Relaxed structures from a DFT study of pyrrole adsorbed on a free monolayer of MoS2

They can include metastable forms and reference structures, such as a clean host or a free molecule. Learned potentials proposed many of the starting structures, and made any amorphous part.

A slab (C4H5Mo16NS32), relaxed in r2SCAN+rVV10 with the first atom held:
58
Lattice="12.6927 0 0 -6.3464 10.9922 0 0 0 24" pbc="T T F"
S 1.587 0.916 5
S 4.762 0.917 4.99
S 7.937 0.916 4.997
S 11.108 0.916 5.001
S 0.002 3.666 5
S 3.177 3.668 5
S 6.348 3.668 4.997
S 9.522 3.665 5
S -1.584 6.414 5
S 1.59 6.415 5.001
S 4.762 6.414 5.003
S 7.934 6.414 5
S -3.173 9.161 4.997
S 0.005 9.161 4.997
S 3.176 9.161 5.002
S 6.349 9.162 5.003
Mo 3.178 1.832 6.55
Mo 6.347 1.833 6.548
Mo -1.584 10.079 6.549
Mo 0.002 1.833 6.555
Mo 9.521 1.833 6.554
Mo -1.585 4.582 6.555
Mo 1.589 4.582 6.555
Mo 4.764 4.581 6.556
Mo 7.935 4.581 6.554
Mo -3.171 7.33 6.554
Mo 0.002 7.331 6.554
Mo 3.176 7.33 6.558
Mo 6.349 7.329 6.558
Mo -4.756 10.077 6.557
Mo 1.588 10.078 6.555
Mo 4.762 10.078 6.558
S 1.592 0.92 8.11
S 4.764 0.916 8.101
S 7.93 0.919 8.11
S 11.107 0.919 8.112
S 0.002 3.666 8.111
S 3.176 3.662 8.11
S 6.35 3.66 8.109
S 9.521 3.665 8.11
S -1.584 6.415 8.11
S 1.588 6.414 8.111
S 4.763 6.412 8.113
S 7.937 6.413 8.111
S -3.165 9.163 8.11
S -0.001 9.165 8.11
S 3.174 9.163 8.113
S 6.35 9.162 8.113
H 2.871 2.134 10.906
C 3.7 0.205 11.126
N 3.689 1.571 11.063
H 5.161 3.114 11.145
H -3.559 10.628 11.057
C 4.964 2.055 11.173
C 5.807 0.977 11.326
C -1.338 10.799 11.296
H -0.996 9.781 11.392
H 6.876 1.028 11.45

A slab (C4H5Mo16NS32), relaxed in r2SCAN+rVV10 with the first atom held:
58
Lattice="12.6927 0 0 -6.3464 10.9922 0 0 0 24" pbc="T T F"
S 1.587 0.916 5
S 4.758 0.914 4.999
S 7.932 0.912 5.001
S 11.105 0.913 5.001
S 0 3.661 5.002
S 3.173 3.661 5.004
S 6.344 3.66 5.001
S 9.519 3.66 5
S -1.585 6.407 4.998
S 1.586 6.408 5.003
S 4.759 6.408 5.004
S 7.929 6.407 4.997
S -3.174 9.155 4.99
S 0 9.154 4.998
S 3.171 9.155 5.001
S 6.344 9.154 4.998
Mo -3.175 7.325 6.549
Mo -4.759 10.071 6.549
Mo -1.589 10.071 6.549
Mo -0.001 1.829 6.556
Mo 3.174 1.828 6.558
Mo 6.345 1.827 6.556
Mo 9.518 1.828 6.556
Mo -1.588 4.577 6.555
Mo 1.586 4.576 6.559
Mo 4.759 4.576 6.559
Mo 7.932 4.576 6.554
Mo -0.002 7.325 6.556
Mo 3.172 7.324 6.559
Mo 6.347 7.324 6.557
Mo 1.584 10.072 6.555
Mo 4.758 10.072 6.554
S 1.586 0.908 8.11
S 4.759 0.906 8.111
S 7.931 0.911 8.111
S 11.105 0.911 8.111
S -0.003 3.661 8.113
S 3.173 3.659 8.114
S 6.347 3.659 8.112
S 9.518 3.662 8.111
S -1.591 6.411 8.111
S 1.584 6.41 8.114
S 4.761 6.409 8.114
S 7.937 6.409 8.109
S -3.174 9.154 8.1
S -0.006 9.158 8.111
S 3.171 9.158 8.112
S 6.348 9.159 8.108
H 7.373 7.98 11.008
H -4.918 10.451 10.969
C -4.342 8.424 11.094
N -4.179 9.781 11.096
H 3.824 0.126 11.24
C -3.095 7.854 11.235
C -2.853 10.094 11.222
H -2.89 6.797 11.28
C -2.154 8.91 11.316
H -1.086 8.819 11.432

A slab (C4H5Mo16NS32), relaxed in r2SCAN+rVV10 with the first atom held:
58
Lattice="12.6927 0 0 -6.3464 10.9922 0 0 0 24" pbc="T T F"
S 1.587 0.916 5
S 4.76 0.916 5
S 7.933 0.918 4.999
S 11.106 0.918 4.998
S 0 3.665 5.002
S 3.173 3.664 5.001
S 6.347 3.664 5.002
S 9.52 3.664 5.003
S -1.587 6.41 5.002
S 1.586 6.411 4.999
S 4.761 6.411 4.999
S 7.933 6.41 5.003
S -3.173 9.158 4.999
S -0.001 9.157 4.996
S 3.174 9.158 4.99
S 6.348 9.157 4.996
Mo 1.588 10.073 6.548
Mo 4.76 10.074 6.548
Mo 0.001 1.832 6.555
Mo 3.173 1.832 6.556
Mo 6.346 1.832 6.556
Mo 9.52 1.831 6.555
Mo -1.586 4.579 6.558
Mo 1.587 4.58 6.556
Mo 4.76 4.58 6.556
Mo 7.933 4.579 6.559
Mo -3.173 7.327 6.557
Mo 0.001 7.327 6.556
Mo 3.174 7.33 6.553
Mo 6.346 7.327 6.556
Mo -4.76 10.075 6.553
Mo -1.586 10.075 6.553
S 1.587 0.914 8.11
S 4.76 0.914 8.11
S 7.933 0.91 8.109
S 11.107 0.91 8.109
S 0.002 3.663 8.112
S 3.173 3.664 8.112
S 6.345 3.663 8.113
S 9.52 3.662 8.113
S -1.585 6.413 8.113
S 1.59 6.414 8.112
S 4.757 6.414 8.112
S 7.932 6.413 8.113
S -3.173 9.161 8.11
S 0.004 9.161 8.108
S 3.175 9.16 8.1
S 6.343 9.161 8.108
H 9.412 0.419 10.927
C 4.34 9.739 11.122
H 5.282 10.255 11.052
N 3.155 10.42 11.072
C 2.108 9.548 11.181
H 1.089 9.897 11.162
C 2.633 8.282 11.316
C 4.045 8.402 11.279
H 2.061 7.375 11.433
H 4.765 7.604 11.362
